Relaxed crystal structures

Cd2ZnGaSbTe3 (Pmn21), relaxed in r2SCAN+rVV10:
{"group": "Pmn2_1", "cell": {"a": 4.431, "b": 18.055, "c": 6.259}, "sites": [["Cd", "2a", 0, 0.067, 0.02], ["Cd", "2a", 0, 0.7996, 0.0187], ["Te", "2a", 0, 0.9336, 0.7904], ["Te", "2a", 0, 0.2007, 0.7911], ["Zn", "2a", 0, 0.3268, 0.0042], ["Ga", "2a", 0, 0.5538, -0.0004], ["Sb", "2a", 0, 0.4386, 0.7384], ["Te", "2a", 0, 0.6747, 0.7471]]}

Cd15SnTe16 (I-43m), relaxed in r2SCAN+rVV10:
{"group": "I-43m", "cell": {"a": 13.113}, "sites": [["Sn", "2a", 0, 0, 0], ["Cd", "6b", 0, 0.5, 0.5], ["Cd", "24g", 0.2532, 0.2532, -0.0003], ["Te", "8c", 0.1344, 0.1344, 0.1344], ["Te", "24g", 0.3766, 0.3766, 0.1259]]}

Li2Cd13Sn2Te16 (P-42m), relaxed in r2SCAN+rVV10:
{"group": "P-42m", "cell": {"a": 13.196, "c": 6.582}, "sites": [["Li", "1a", 0, 0, 0], ["Li", "1c", 0, 0, 0.5], ["Sn", "2e", 0.5, 0, 0], ["Cd", "1d", 0.5, 0.5, 0], ["Cd", "4n", 0.2492, 0.2492, 0.0041], ["Cd", "4k", 0.2452, 0, 0.5], ["Cd", "4j", 0.2561, 0.5, 0.5], ["Te", "4n", 0.1204, 0.1204, 0.2399], ["Te", "4n", 0.3756, 0.3756, 0.244], ["Te", "8o", 0.3672, 0.1331, 0.7307]]}

CdBeTe2 (P-4m2), relaxed in r2SCAN:
{"group": "P-4m2", "cell": {"a": 4.261, "c": 12.571}, "sites": [["Te", "1a", 0, 0, 0], ["Be", "2g", 0, 0.5, 0.1071], ["Te", "2f", 0.5, 0.5, 0.2113], ["Cd", "2g", 0, 0.5, 0.6436], ["Te", "1d", 0, 0, 0.5]]}

BeCdPo2 (I-42d), relaxed in r2SCAN+rVV10:
{"group": "I-42d", "cell": {"a": 6.339, "c": 12.176}, "sites": [["Cd", "4a", 0, 0, 0], ["Be", "4b", 0, 0, 0.5], ["Po", "8d", 0.2985, 0.25, 0.125]]}

CdBeTe2 (P-42c), relaxed in r2SCAN+rVV10:
{"group": "P-42c", "cell": {"a": 6.132, "c": 11.884}, "sites": [["Cd", "2e", 0, 0, 0], ["Cd", "2d", 0, 0.5, 0.25], ["Be", "2f", 0.5, 0.5, 0], ["Be", "2b", 0.5, 0, 0.25], ["Te", "8n", 0.2952, 0.2454, 0.1244]]}
